Relaxed structures from a DFT study of a Si vacancy near the interface of pseudomorphic Si0.75Ge0.25 on Si(001)

They can include metastable forms and reference structures, such as a clean host or a free molecule. Learned potentials proposed many of the starting structures, and made any amorphous part.

A periodic cell (Ge60Si419, charge -1, net moment 1 μB), relaxed in HSE06:
479
Lattice="12.174 12.174 0 -12.174 12.174 0 0 0 32.9198" pbc="T T T"
Si -0.607 1.842 0.677
Ge -1.837 5.469 0.701
Si 1.825 6.674 0.699
Si -6.714 7.919 0.69
Si 5.464 7.916 0.693
Ge -3.066 9.129 0.695
Ge 9.119 9.127 0.698
Ge 0.622 10.3 0.683
Si -7.911 11.554 0.696
Si 4.265 11.558 0.709
Si -4.269 12.766 0.663
Si 7.918 12.763 0.672
Si -0.617 14.024 0.679
Si -9.142 15.189 0.691
Si 3.031 15.2 0.7
Si -5.509 16.438 0.657
Si 6.673 16.456 0.676
Ge -1.837 17.64 0.698
Si 1.823 18.851 0.694
Ge 0.628 22.472 0.674
Si 2.402 4.837 2.045
Si -6.071 6.106 2.042
Si -6.075 18.265 2.032
Ge 0.014 0.015 2.078
Si -1.206 3.624 2.091
Si -2.428 7.306 2.108
Si 1.227 8.47 2.101
Si -7.322 9.732 2.075
Si 4.853 9.729 2.078
Si -3.711 10.976 2.071
Si 8.469 10.971 2.077
Ge 0.008 12.196 2.079
Si -8.518 13.378 2.067
Si 3.656 13.385 2.072
Ge -4.87 14.608 2.067
Ge 7.31 14.611 2.068
Si -1.209 15.802 2.095
Si 2.401 17.019 2.05
Si -2.426 19.475 2.108
Si 1.228 20.645 2.098
Ge 4.244 5.489 3.427
Si -4.267 6.708 3.428
Ge 4.245 17.667 3.43
Si -4.27 18.874 3.42
Si -3.011 3.024 3.468
Si 0.6 4.269 3.45
Si -0.598 7.889 3.47
Si 3.036 9.131 3.461
Si 6.667 10.347 3.453
Si -5.51 10.35 3.451
Ge -1.876 11.565 3.488
Ge 10.303 11.564 3.49
Si -10.31 12.778 3.461
Si 1.861 12.782 3.462
Si -6.709 13.963 3.452
Si 5.468 13.966 3.453
Si -3.015 15.198 3.467
Si 0.599 16.446 3.453
Si -0.596 20.062 3.468
Si 3.036 21.305 3.458
Ge -3.641 4.876 4.848
Si 3.608 7.313 4.835
Si -4.881 8.515 4.782
Si 7.291 8.508 4.778
Si -1.203 9.706 4.823
Si -9.707 10.971 4.82
Si 2.466 10.972 4.819
Si -6.088 12.173 4.834
Si 6.087 12.173 4.833
Ge -3.644 17.048 4.847
Si 3.609 19.491 4.836
Si -1.202 21.878 4.823
Ge 1.208 2.43 4.866
Si 0.003 6.073 4.851
Si -2.458 13.416 4.89
Si 9.718 13.415 4.891
Ge 1.208 14.607 4.867
Ge -7.307 15.794 4.872
Ge 4.87 15.797 4.872
Si 0.003 18.248 4.853
Si 1.82 6.68 6.223
Ge -6.695 7.884 6.203
Ge 5.477 7.881 6.202
Ge -3.041 9.078 6.201
Ge 0.618 10.368 6.221
Si -7.914 11.616 6.2
Si 4.26 11.617 6.199
Si -4.29 12.815 6.222
Si 7.884 12.814 6.222
Si -1.793 17.636 6.25
Si 1.821 18.855 6.223
Ge -3.043 21.248 6.198
Ge 0.618 22.541 6.222
Si -0.643 1.824 6.272
Si 3.028 3.048 6.286
Si -1.791 5.463 6.252
Si -0.643 13.999 6.271
Si 3.03 15.223 6.285
Si -5.468 16.424 6.262
Si 6.708 16.426 6.264
Si -0.001 0.029 7.646
Si -1.216 3.65 7.642
Si 2.428 4.877 7.626
Si -2.452 7.247 7.621
Si 1.208 8.498 7.583
Ge -7.291 9.788 7.602
Ge 4.882 9.786 7.599
Ge -3.633 10.977 7.615
Ge 8.539 10.974 7.613
Si 0 12.204 7.646
Si -8.518 13.399 7.623
Si 3.657 13.4 7.622
Si -4.871 14.614 7.622
Si 7.304 14.614 7.622
Si -1.217 15.825 7.641
Si 2.43 17.053 7.625
Si -6.094 18.224 7.626
Si 6.082 18.227 7.628
Si -2.453 19.419 7.62
Si 1.209 20.671 7.583
Si 0.613 4.268 9.006
Si 4.262 5.444 8.994
Si -4.269 6.652 8.982
Ge -0.619 7.919 9.009
Ge 3.005 9.146 9.006
Si -5.461 10.359 9.008
Si 6.711 10.357 9.007
Si -1.797 11.58 9.031
Si 10.375 11.577 9.03
Si -10.341 12.807 8.994
Si 1.835 12.808 8.995
Si -6.696 14.031 8.985
Si 5.477 14.032 8.985
Si -3.049 15.206 9.002
Si 9.125 15.206 9.002
Si 0.614 16.444 9.005
Si 4.262 17.621 8.993
Si -4.271 18.821 8.979
Ge -0.62 20.091 9.007
Ge 3.005 21.32 9.005
Si 1.255 2.457 10.366
Si -3.689 4.847 10.361
Si 0.028 6.079 10.392
Ge 3.662 7.27 10.417
Ge -4.854 8.51 10.389
Ge 7.318 8.504 10.385
Si -1.219 9.769 10.422
Si -9.798 10.991 10.381
Si 2.378 10.992 10.382
Ge -6.053 12.207 10.388
Ge 6.119 12.205 10.386
Si -2.44 13.392 10.376
Si 9.731 13.389 10.376
Si 1.256 14.633 10.365
Si -7.304 15.821 10.39
Si 4.867 15.823 10.389
Si -3.687 17.02 10.361
Si 0.029 18.253 10.391
Ge 3.662 19.446 10.417
Si -1.22 21.939 10.419
Ge -1.855 5.516 11.745
Ge -1.853 17.69 11.745
Ge -0.583 1.8 11.756
Si 3.048 3.058 11.767
Si 1.811 6.676 11.803
Si -6.672 7.878 11.807
Si 5.503 7.874 11.809
Si -3.032 9.175 11.797
Si 9.139 9.166 11.791
Si 0.61 10.351 11.781
Ge -7.952 11.583 11.772
Ge 4.222 11.585 11.777
Si -4.218 12.812 11.803
Si 7.953 12.808 11.801
Ge -0.581 13.979 11.756
Si 3.045 15.237 11.769
Si -5.483 16.435 11.765
Si 6.687 16.437 11.763
Si 1.81 18.853 11.804
Si 0.609 22.52 11.779
Si 1.244 8.531 13.133
Si -4.845 14.638 13.145
Si 7.321 14.636 13.14
Si 1.243 20.705 13.137
Ge -1.218 3.665 13.189
Si 2.454 4.868 13.158
Si -2.476 7.348 13.154
Ge -7.29 9.719 13.199
Ge 4.887 9.716 13.199
Si -3.636 10.989 13.178
Si 8.534 10.977 13.167
Si 0.015 12.145 13.178
Si -8.561 13.42 13.16
Si 3.61 13.426 13.161
Ge -1.213 15.844 13.191
Si 2.45 17.047 13.162
Si -6.072 18.239 13.176
Si 6.097 18.242 13.172
Si -2.473 19.519 13.155
Si 0.014 24.311 13.176
Si 0.655 4.261 14.532
Si 4.267 5.48 14.542
Si -4.269 6.713 14.542
Ge -0.615 7.958 14.523
Si -1.811 11.585 14.548
Si 10.358 11.56 14.534
Si -10.342 12.749 14.532
Si 1.828 12.762 14.537
Ge -6.694 14.011 14.541
Ge 5.473 14.018 14.544
Si 0.652 16.446 14.543
Si 4.263 17.664 14.543
Si -4.261 18.884 14.549
Ge -0.616 20.128 14.529
Si -3.084 3.082 14.554
Si 3.022 9.112 14.566
Si -5.437 10.37 14.569
Si 6.74 10.364 14.571
Si -3.075 15.265 14.56
Si 3.021 21.287 14.57
Ge 1.235 2.421 15.932
Si -3.664 4.9 15.923
Ge 0.029 6.08 15.935
Si 3.666 7.301 15.918
Si -4.861 8.533 15.921
Si 7.329 8.531 15.929
Si -1.223 9.788 15.938
Si -9.738 10.948 15.922
Si 2.433 10.952 15.912
Si -6.083 12.163 15.944
Si 6.085 12.162 15.936
Ge 9.72 13.402 15.925
Ge 1.236 14.61 15.944
Si -7.299 15.859 15.942
Si 4.867 15.873 15.944
Si -3.649 17.077 15.938
Si 3.658 19.478 15.927
Si -1.22 21.954 15.947
Ge -2.434 13.433 15.954
Ge 0.027 18.259 15.956
Si -0.611 1.829 17.33
Si -1.839 5.469 17.297
Si 1.872 6.71 17.319
Si -6.692 7.933 17.287
Si 5.49 7.927 17.279
Si -3.039 9.141 17.288
Si 0.61 10.378 17.292
Si -7.917 11.562 17.293
Si 4.251 11.568 17.283
Si -4.285 12.787 17.323
Si 7.878 12.777 17.317
Si -9.095 15.223 17.323
Si 3.074 15.254 17.335
Si -5.471 16.458 17.295
Si 6.692 16.468 17.299
Si -1.837 17.662 17.334
Si 1.868 18.895 17.34
Si -3.028 21.311 17.312
Si 0.615 22.537 17.303
Si -0.595 14.063 17.379
Si -2.419 7.31 18.64
Si 4.868 9.747 18.646
Si 0.002 0.002 18.677
Si -1.221 3.658 18.667
Si 2.45 4.874 18.672
Si -6.092 6.116 18.669
Si 6.097 6.106 18.657
Si 1.228 8.545 18.651
Si -7.313 9.745 18.667
Si -3.651 10.961 18.661
Si 8.517 10.96 18.669
Si 0.008 12.197 18.674
Si -8.52 13.379 18.676
Si 3.663 13.402 18.656
Si -4.864 14.631 18.665
Si 7.295 14.628 18.651
Si 2.447 17.074 18.709
Si -2.404 19.496 18.696
Si 1.232 20.719 18.686
Si -1.18 15.906 18.756
Si 0.615 4.262 20.017
Si 4.275 5.489 20.024
Si -4.24 6.702 19.999
Si -0.597 7.918 20.006
Si 3.046 9.152 20.017
Si -5.474 10.35 20.014
Si 6.686 10.353 20.017
Si -1.823 11.576 20.02
Si 10.344 11.568 20.029
Si 1.832 12.821 20.026
Si -6.689 14.003 20.022
Si 5.48 14.013 20.021
Si -3.038 15.241 20.039
Si 9.123 15.222 20.014
Si -4.254 18.888 20.024
Si -9.126 9.151 20.058
Si -10.348 12.752 20.052
Si 4.265 17.685 20.061
Si -0.58 20.124 20.078
Si 0.652 16.578 20.159
Si 1.217 2.429 21.373
Si -3.649 4.875 21.368
Si 0.005 6.091 21.37
Si 3.649 7.316 21.375
Si -4.818 8.527 21.353
Si 7.293 8.534 21.381
Si -1.199 9.747 21.369
Si 2.442 10.984 21.377
Si -6.097 12.168 21.378
Si 6.088 12.184 21.375
Si -2.435 13.4 21.383
Si 9.732 13.398 21.369
Si 1.224 14.653 21.395
Si -7.29 15.833 21.381
Si 4.875 15.839 21.384
Si -3.619 17.076 21.394
Si 3.672 19.516 21.441
Si -1.205 21.949 21.42
Si -9.821 10.912 21.461
Si 0.132 18.466 21.611
Si -0.615 1.817 22.725
Si -1.821 5.477 22.727
Si 1.827 6.696 22.732
Si -6.618 7.911 22.704
Si 5.47 7.921 22.737
Si -3.017 9.135 22.729
Si 9.12 9.133 22.731
Si 0.618 10.36 22.732
Si -7.932 11.535 22.723
Si 4.261 11.59 22.739
Si -4.267 12.78 22.733
Si 7.914 12.78 22.734
Si -0.608 14.021 22.74
Si -9.125 15.209 22.729
Si 3.045 15.266 22.749
Si -5.459 16.448 22.739
Si 6.709 16.433 22.735
Si -1.793 17.713 22.768
Si 0.577 22.349 22.902
Si 2.01 19.21 23.116
Si -0.027 24.311 24.05
Si -1.221 3.644 24.082
Si 2.432 4.86 24.086
Si -6.073 6.079 24.091
Si 6.083 6.093 24.095
Si -2.427 7.301 24.087
Si 1.218 8.525 24.088
Si -7.326 9.684 24.054
Si 4.863 9.751 24.092
Si -3.668 10.946 24.086
Si 8.517 10.956 24.094
Si -0.008 12.182 24.09
Si -8.532 13.366 24.079
Si 3.644 13.419 24.097
Si -4.868 14.609 24.091
Si 7.307 14.602 24.091
Si -1.206 15.853 24.098
Si 2.463 17.104 24.125
Si -2.426 19.519 24.129
Si 2.893 20.96 25.064
Si -0.493 20.215 25.271
Si 0.61 4.233 25.441
Si 4.255 5.472 25.444
Si -4.249 6.685 25.447
Si -0.603 7.902 25.448
Si 3.04 9.135 25.448
Si -5.507 10.319 25.431
Si -1.838 11.559 25.446
Si -10.373 12.72 25.405
Si -6.706 13.986 25.433
Si -3.039 15.221 25.445
Si 9.131 15.211 25.448
Si -4.264 18.875 25.45
Si 6.692 10.339 25.45
Si 10.34 11.569 25.452
Si 1.816 12.797 25.451
Si 5.486 13.978 25.452
Si 0.619 16.476 25.456
Si 4.308 17.592 25.478
Si -9.82 10.734 26.566
Si -0.017 18.361 26.719
Si 3.637 19.444 26.737
Si 1.218 2.385 26.785
Si -3.652 4.858 26.808
Si 0.002 6.065 26.802
Si 3.644 7.299 26.8
Si -4.872 8.51 26.796
Si 7.291 8.512 26.81
Si -1.221 9.731 26.803
Si 2.428 10.964 26.804
Si -6.116 12.143 26.782
Si 6.084 12.156 26.811
Si -2.447 13.387 26.804
Si 9.73 13.387 26.809
Si 1.208 14.629 26.805
Si -7.31 15.811 26.795
Si 4.895 15.78 26.829
Si -3.656 17.044 26.802
Si -1.242 21.876 26.759
Si -7.998 11.448 28.024
Si -6.719 7.897 28.118
Si -4.287 12.764 28.148
Si -9.138 15.188 28.144
Si -1.81 17.673 28.122
Si 1.814 18.862 28.117
Si 0.596 22.48 28.091
Si -0.608 1.812 28.158
Si -1.826 5.461 28.164
Si 1.824 6.683 28.16
Si 5.467 7.902 28.161
Si -3.05 9.122 28.16
Si 9.122 9.126 28.151
Si 0.605 10.344 28.162
Si 4.253 11.561 28.169
Si 7.906 12.775 28.169
Si -0.616 14.003 28.163
Si 3.042 15.209 28.168
Si -5.486 16.422 28.156
Si 6.705 16.414 28.179
Si -8.553 13.31 29.441
Si -1.216 3.637 29.527
Si 2.434 4.848 29.51
Si 6.072 6.071 29.516
Si -2.446 7.29 29.514
Si 1.216 8.514 29.518
Si -7.324 9.715 29.475
Si 4.864 9.727 29.518
Si 8.516 10.946 29.52
Si -3.662 10.951 29.516
Si -0.002 12.173 29.518
Si 3.646 13.387 29.532
Si -4.888 14.589 29.512
Si 7.302 14.591 29.539
Si -1.226 15.841 29.506
Si 2.422 17.049 29.501
Si 6.06 18.251 29.501
Si -2.446 19.469 29.503
Si 1.216 20.684 29.487
Si 0.015 24.313 29.478
Si -6.732 13.951 30.839
Si -0.611 20.072 30.85
Si 0.615 4.252 30.88
Si 4.249 5.461 30.882
Si -4.287 6.688 30.861
Si -0.617 7.899 30.867
Si 3.047 9.114 30.882
Si -5.505 10.337 30.853
Si 6.686 10.343 30.879
Si -1.831 11.568 30.872
Si 10.36 11.555 30.855
Si -10.353 12.758 30.857
Si 1.821 12.774 30.889
Si 5.469 13.994 30.899
Si -3.057 15.209 30.865
Si 9.13 15.199 30.889
Si 0.608 16.432 30.871
Si 4.242 17.648 30.878
Si -4.275 18.862 30.865
Si 3.041 21.285 30.858
Si 1.22 2.416 32.229
Si -3.687 4.859 32.221
Si 0.016 6.088 32.233
Si -4.914 8.508 32.217
Si 7.27 8.505 32.227
Si -1.228 9.729 32.207
Si -9.703 10.945 32.215
Si 2.469 10.951 32.233
Si -6.099 12.155 32.231
Si -2.437 13.391 32.24
Si 9.752 13.372 32.241
Si 1.213 14.608 32.241
Si -7.333 15.788 32.222
Si -3.688 17.03 32.218
Si 0.014 18.265 32.226
Si 3.64 19.472 32.247
Si -1.22 21.896 32.199
Si 3.644 7.288 32.254
Si 6.082 12.162 32.252
Si 4.847 15.825 32.25

A periodic cell (Ge60Si419, charge -2), relaxed in HSE06:
479
Lattice="12.174 12.174 0 -12.174 12.174 0 0 0 32.9198" pbc="T T T"
Si -0.621 1.853 0.68
Si 3.025 3.026 0.696
Ge -1.861 5.478 0.686
Si 1.811 6.682 0.694
Si -6.726 7.923 0.686
Si 5.455 7.922 0.696
Ge -3.084 9.129 0.684
Ge 9.11 9.131 0.702
Ge 0.611 10.302 0.675
Si -7.921 11.558 0.695
Si 4.256 11.562 0.708
Si -4.286 12.758 0.659
Si 7.902 12.771 0.68
Si -0.628 14.02 0.679
Si 3.025 15.202 0.698
Si -5.517 16.442 0.661
Si 6.665 16.461 0.676
Ge -1.845 17.64 0.698
Si 1.816 18.853 0.693
Ge 0.619 22.478 0.675
Si 2.394 4.847 2.046
Si -6.08 6.111 2.04
Si 6.092 6.096 2.033
Si 2.394 17.021 2.049
Ge 0.005 0.023 2.076
Si -1.222 3.637 2.086
Si -2.44 7.311 2.102
Si 1.218 8.475 2.098
Si -7.33 9.735 2.073
Si 4.846 9.735 2.08
Si -3.722 10.972 2.069
Si 8.461 10.976 2.079
Ge 0 12.194 2.078
Si -8.525 13.383 2.066
Si 3.649 13.388 2.072
Ge -4.878 14.606 2.063
Ge 7.3 14.619 2.074
Si -1.216 15.801 2.094
Si -2.434 19.476 2.108
Si 1.221 20.648 2.096
Si 0.589 4.276 3.446
Ge 4.237 5.494 3.428
Si -4.275 6.71 3.426
Ge 4.239 17.669 3.429
Si -4.275 18.875 3.422
Si -3.018 3.029 3.47
Si -0.607 7.891 3.465
Si 3.029 9.134 3.459
Si -5.518 10.349 3.452
Si 6.661 10.35 3.455
Ge -1.885 11.563 3.485
Ge 10.298 11.567 3.49
Si -10.317 12.782 3.459
Si 1.855 12.782 3.461
Si -6.715 13.965 3.451
Si 5.46 13.969 3.455
Si -3.022 15.195 3.464
Si 0.593 16.446 3.451
Si -0.602 20.063 3.467
Si 3.03 21.307 3.457
Ge -3.647 4.88 4.848
Si -0.003 6.077 4.849
Si 3.604 7.318 4.835
Si -4.886 8.515 4.783
Si 7.288 8.51 4.779
Si -1.209 9.707 4.821
Si -9.711 10.974 4.818
Si 2.462 10.974 4.819
Si -6.092 12.175 4.833
Si 6.083 12.176 4.835
Ge -3.647 17.048 4.845
Si 3.604 19.493 4.836
Si -1.205 21.879 4.821
Ge 1.202 2.436 4.861
Si -2.462 13.415 4.889
Si 9.715 13.419 4.891
Ge 1.203 14.608 4.866
Ge -7.311 15.797 4.87
Ge 4.863 15.8 4.874
Si -0.001 18.249 4.851
Si 1.816 6.681 6.221
Ge -6.699 7.883 6.204
Ge 5.475 7.882 6.202
Ge -3.045 9.077 6.201
Ge 0.614 10.368 6.22
Si -7.917 11.617 6.199
Si 4.257 11.617 6.199
Si -4.293 12.814 6.221
Si 7.883 12.816 6.221
Si -1.794 17.634 6.249
Si 1.818 18.854 6.223
Ge -3.044 21.248 6.197
Ge 0.616 22.541 6.22
Si -0.644 1.826 6.271
Si 3.024 3.05 6.283
Si -1.794 5.464 6.251
Si -0.647 13.998 6.27
Si 3.025 15.223 6.286
Si -5.471 16.424 6.261
Si 6.704 16.426 6.264
Si 0 0.03 7.645
Si -1.216 3.651 7.641
Si 2.428 4.879 7.625
Si -2.453 7.246 7.621
Si 1.208 8.498 7.582
Ge -7.292 9.789 7.601
Ge 4.882 9.787 7.6
Ge -3.634 10.977 7.615
Ge 8.541 10.975 7.612
Si -0.001 12.204 7.646
Si -8.518 13.401 7.62
Si 3.656 13.4 7.622
Si -4.871 14.614 7.622
Si 7.303 14.614 7.622
Si -1.216 15.824 7.642
Si 2.428 17.053 7.627
Si -6.094 18.224 7.626
Si 6.08 18.226 7.629
Si -2.452 19.418 7.618
Si 1.208 20.672 7.582
Si 0.615 4.267 9.005
Si 4.263 5.444 8.993
Si -4.269 6.648 8.981
Ge -0.618 7.916 9.008
Ge 3.007 9.144 9.005
Si -5.461 10.359 9.008
Si 6.714 10.356 9.005
Si -1.796 11.577 9.031
Si 10.378 11.576 9.028
Si -10.338 12.806 8.993
Si 1.836 12.806 8.995
Si -6.696 14.031 8.985
Si 5.478 14.03 8.985
Si -3.047 15.205 9.002
Si 9.126 15.204 9.001
Si 0.616 16.44 9.007
Si 4.262 17.618 8.995
Si -4.269 18.821 8.978
Ge -0.618 20.089 9.006
Ge 3.006 21.319 9.005
Si 1.26 2.456 10.365
Si -3.685 4.844 10.361
Si 0.032 6.077 10.392
Ge 3.667 7.27 10.418
Ge -4.852 8.507 10.387
Ge 7.323 8.504 10.383
Si -1.215 9.766 10.42
Si -9.793 10.99 10.381
Si 2.382 10.989 10.382
Ge -6.05 12.207 10.388
Ge 6.124 12.203 10.385
Si -2.436 13.39 10.377
Si 9.737 13.387 10.374
Si 1.262 14.629 10.368
Si -7.301 15.822 10.39
Si 4.871 15.82 10.39
Si -3.684 17.019 10.361
Si 0.032 18.251 10.392
Ge 3.664 19.444 10.417
Si -1.215 21.938 10.418
Ge -1.849 5.511 11.744
Ge -1.849 17.687 11.746
Ge -0.575 1.796 11.754
Si 3.052 3.058 11.768
Si 1.816 6.674 11.803
Si -6.668 7.876 11.808
Si 5.51 7.875 11.808
Si -3.029 9.169 11.793
Si 9.145 9.164 11.79
Si 0.615 10.345 11.78
Ge -7.947 11.582 11.774
Ge 4.229 11.579 11.776
Si -4.212 12.81 11.802
Si 7.96 12.804 11.799
Ge -0.575 13.974 11.758
Si 3.054 15.23 11.773
Si -5.478 16.435 11.765
Si 6.692 16.432 11.763
Si 1.815 18.848 11.805
Si 0.615 22.517 11.779
Si 1.251 8.527 13.135
Si -4.838 14.638 13.144
Si 7.331 14.63 13.138
Si 1.25 20.702 13.137
Ge -1.207 3.661 13.187
Si 2.46 4.868 13.161
Si -2.469 7.343 13.152
Ge -7.283 9.717 13.199
Ge 4.897 9.714 13.202
Si -3.63 10.983 13.173
Si 8.543 10.974 13.168
Si 0.023 12.136 13.178
Si -8.554 13.421 13.161
Si 3.625 13.417 13.167
Ge -1.206 15.84 13.192
Si 2.458 17.042 13.163
Si -6.062 18.242 13.175
Si 6.104 18.238 13.17
Si -2.465 19.518 13.155
Si 0.022 24.309 13.176
Si 0.662 4.259 14.536
Si 4.278 5.484 14.54
Si -4.259 6.707 14.54
Ge -0.609 7.951 14.523
Si -1.806 11.572 14.542
Si 10.367 11.556 14.535
Si -10.334 12.748 14.534
Si 1.84 12.749 14.536
Ge -6.685 14.011 14.542
Si 0.661 16.438 14.542
Si 4.273 17.655 14.542
Ge -0.607 20.124 14.529
Si -3.072 3.075 14.55
Si 3.032 9.107 14.567
Si -5.428 10.367 14.569
Si 6.753 10.358 14.575
Ge 5.494 14.001 14.551
Si -3.067 15.262 14.562
Si -4.25 18.884 14.55
Si 3.03 21.282 14.57
Ge 1.244 2.419 15.936
Si -3.649 4.892 15.917
Ge 0.035 6.076 15.941
Si 3.678 7.3 15.924
Si -4.849 8.529 15.918
Si 7.344 8.53 15.936
Si -1.215 9.779 15.938
Si -9.728 10.946 15.921
Si 2.451 10.944 15.919
Si -6.074 12.162 15.943
Ge -2.433 13.417 15.943
Ge 9.731 13.398 15.926
Ge 1.244 14.595 15.937
Si -7.283 15.867 15.938
Si 4.883 15.859 15.938
Si -3.634 17.08 15.939
Si 3.671 19.471 15.925
Si -1.208 21.951 15.948
Si 6.116 12.149 15.956
Ge 0.039 18.254 15.954
Si -0.606 1.828 17.333
Si -1.835 5.469 17.304
Si 1.881 6.709 17.322
Si -6.678 7.924 17.282
Si 5.506 7.924 17.286
Si -3.031 9.137 17.291
Si 0.622 10.366 17.291
Si -7.906 11.56 17.291
Si 4.274 11.554 17.293
Si -4.278 12.784 17.326
Si 7.917 12.756 17.347
Si -9.078 15.236 17.313
Si 3.088 15.232 17.32
Si -5.455 16.462 17.297
Si 6.713 16.451 17.288
Si -1.821 17.659 17.338
Si 1.882 18.885 17.335
Si -3.01 21.306 17.321
Si 0.627 22.534 17.303
Si -0.594 14.035 17.359
Si -1.214 3.659 18.672
Si 2.463 4.877 18.675
Si -6.073 6.096 18.651
Si -2.421 7.309 18.652
Si 1.24 8.539 18.659
Si -7.3 9.738 18.659
Si 4.9 9.739 18.665
Si 8.58 10.942 18.716
Si -3.648 10.955 18.664
Si -12.156 12.178 18.677
Si 0.013 12.18 18.668
Si -8.494 13.398 18.656
Si 3.677 13.388 18.657
Si -4.85 14.636 18.668
Si 7.312 14.616 18.655
Si -1.179 15.871 18.727
Si 2.46 17.047 18.684
Si -6.057 18.282 18.666
Si -2.38 19.498 18.705
Si 1.249 20.714 18.679
Si -3.039 3.039 20.024
Si 0.622 4.272 20.02
Si 4.291 5.49 20.029
Si -4.249 6.704 20.012
Si -0.594 7.921 20.012
Si -9.109 9.142 20.049
Si 3.066 9.142 20.024
Si -5.472 10.348 20.019
Si 6.73 10.339 20.041
Si -1.819 11.57 20.02
Si -10.326 12.794 20.013
Si 1.841 12.795 20.017
Si -6.673 14.013 20.022
Si 5.496 13.999 20.024
Si -3.024 15.238 20.045
Si 4.284 17.659 20.023
Si -4.227 18.886 20.035
Si 10.428 11.528 20.1
Si 0.653 16.513 20.103
Si -0.545 20.107 20.087
Si 1.23 2.444 21.373
Si -3.651 4.872 21.375
Si 0.012 6.097 21.377
Si 3.681 7.316 21.387
Si -4.865 8.52 21.375
Si 7.367 8.53 21.414
Si -1.215 9.743 21.378
Si -9.735 10.985 21.39
Si 2.448 10.968 21.38
Si -6.076 12.181 21.374
Si 6.107 12.173 21.384
Si -2.427 13.394 21.387
Si 9.755 13.389 21.381
Si 1.23 14.618 21.381
Si -7.279 15.838 21.388
Si 4.879 15.824 21.378
Si -3.6 17.076 21.409
Si 3.665 19.464 21.392
Si 0.138 18.366 21.527
Si -1.045 21.911 21.524
Si -0.601 1.834 22.733
Si -1.823 5.487 22.731
Si 1.843 6.704 22.735
Si -6.697 7.937 22.723
Si 5.517 7.918 22.746
Si -3.049 9.136 22.73
Si 0.612 10.355 22.732
Si -7.896 11.552 22.72
Si 4.274 11.567 22.739
Si -4.259 12.779 22.734
Si 7.932 12.777 22.745
Si -0.601 14.011 22.739
Si -9.115 15.219 22.736
Si 3.049 15.217 22.737
Si -5.444 16.449 22.744
Si 6.697 16.441 22.741
Si -1.758 17.704 22.77
Si -2.955 21.304 22.774
Si 1.96 19.076 22.974
Si 0.84 22.442 22.97
Si -1.213 3.661 24.087
Si 2.455 4.877 24.091
Si -2.45 7.307 24.088
Si 1.215 8.527 24.092
Si -7.617 9.638 24.069
Si 4.883 9.74 24.097
Si -3.753 10.924 24.094
Si 8.551 10.955 24.108
Si -12.154 12.183 24.075
Si -0.035 12.168 24.094
Si -8.537 13.373 24.083
Si 3.644 13.387 24.092
Si -4.869 14.605 24.095
Si 7.305 14.606 24.091
Si -1.201 15.84 24.103
Si 2.451 17.051 24.076
Si -6.021 18.279 24.11
Si 6.055 18.267 24.085
Si -2.241 19.54 24.168
Si 2.134 21.002 24.769
Si -3.042 3.042 25.45
Si 0.615 4.271 25.447
Si 4.294 5.486 25.445
Si -4.288 6.694 25.437
Si -0.622 7.916 25.444
Si 3.045 9.133 25.447
Si -5.673 10.284 25.375
Si -1.892 11.548 25.435
Si 1.803 12.782 25.448
Si -6.712 13.988 25.434
Si 5.473 13.992 25.45
Si -3.042 15.218 25.446
Si 6.711 10.344 25.453
Si 10.38 11.56 25.46
Si -10.366 12.782 25.462
Si 0.622 16.46 25.456
Si 4.239 17.643 25.464
Si -4.158 18.899 25.451
Si -0.296 20.192 25.472
Si -9.871 10.759 26.566
Si 3.422 19.56 26.564
Si 1.211 2.442 26.804
Si -3.673 4.868 26.798
Si -0.013 6.09 26.803
Si 3.648 7.301 26.802
Si -4.956 8.52 26.767
Si 7.312 8.514 26.811
Si -1.257 9.736 26.799
Si 2.419 10.956 26.804
Si -6.158 12.125 26.768
Si 6.082 12.167 26.807
Si -2.467 13.379 26.803
Si 9.74 13.386 26.807
Si 1.201 14.615 26.804
Si -7.313 15.815 26.797
Si 4.86 15.817 26.803
Si -3.656 17.04 26.81
Si -0.019 18.28 26.823
Si -1.216 21.89 26.822
Si -6.868 7.91 28.009
Si -8.052 11.468 28.016
Si -3.109 9.125 28.131
Si -4.32 12.754 28.13
Si 1.826 18.85 28.147
Si 0.599 22.543 28.148
Si -0.614 1.833 28.169
Si 3.033 3.039 28.158
Si -1.847 5.475 28.157
Si 1.818 6.693 28.158
Si 5.476 7.904 28.156
Si 9.123 9.134 28.17
Si 0.583 10.343 28.153
Si 4.248 11.561 28.165
Si 7.905 12.784 28.165
Si -0.63 13.994 28.159
Si 3.033 15.212 28.165
Si -5.493 16.425 28.156
Si 6.674 16.43 28.162
Si -1.838 17.64 28.167
Si -7.361 9.717 29.439
Si -8.566 13.323 29.445
Si 5.995 18.29 29.439
Si -1.233 3.655 29.527
Si 2.427 4.866 29.518
Si 6.068 6.074 29.518
Si -2.481 7.305 29.496
Si 1.201 8.52 29.515
Si 4.862 9.728 29.513
Si -3.687 10.95 29.505
Si 8.508 10.958 29.529
Si -0.015 12.169 29.516
Si 12.166 12.174 29.522
Si 3.639 13.389 29.526
Si -4.903 14.582 29.504
Si 7.286 14.607 29.525
Si -1.239 15.815 29.53
Si 2.42 17.04 29.521
Si -2.453 19.469 29.518
Si 1.203 20.694 29.489
Si -4.338 6.703 30.821
Si -5.538 10.333 30.828
Si -6.746 13.96 30.84
Si 0.602 4.264 30.88
Si 4.243 5.473 30.887
Si -0.642 7.905 30.852
Si 3.038 9.119 30.875
Si 6.678 10.348 30.882
Si -1.851 11.564 30.862
Si 10.339 11.576 30.878
Si -10.36 12.781 30.874
Si 1.811 12.776 30.883
Si 5.462 13.997 30.894
Si -3.076 15.193 30.872
Si 9.109 15.214 30.883
Si 0.599 16.427 30.88
Si 4.238 17.649 30.879
Si -4.284 18.864 30.873
Si -0.616 20.08 30.857
Si 3.029 21.292 30.855
Si 1.21 2.434 32.239
Si -3.719 4.88 32.198
Si -0.002 6.099 32.226
Si -4.936 8.514 32.201
Si 7.261 8.509 32.231
Si -1.243 9.731 32.2
Si -9.713 10.952 32.215
Si 2.461 10.954 32.229
Si -6.116 12.153 32.219
Si -2.452 13.38 32.243
Si 1.204 14.604 32.245
Si -7.34 15.797 32.224
Si 4.843 15.828 32.25
Si -3.698 17.025 32.219
Si 0.004 18.267 32.228
Si 3.63 19.477 32.243
Si -1.232 21.904 32.203
Si 3.635 7.298 32.255
Si 6.072 12.168 32.252
Si 9.729 13.392 32.252
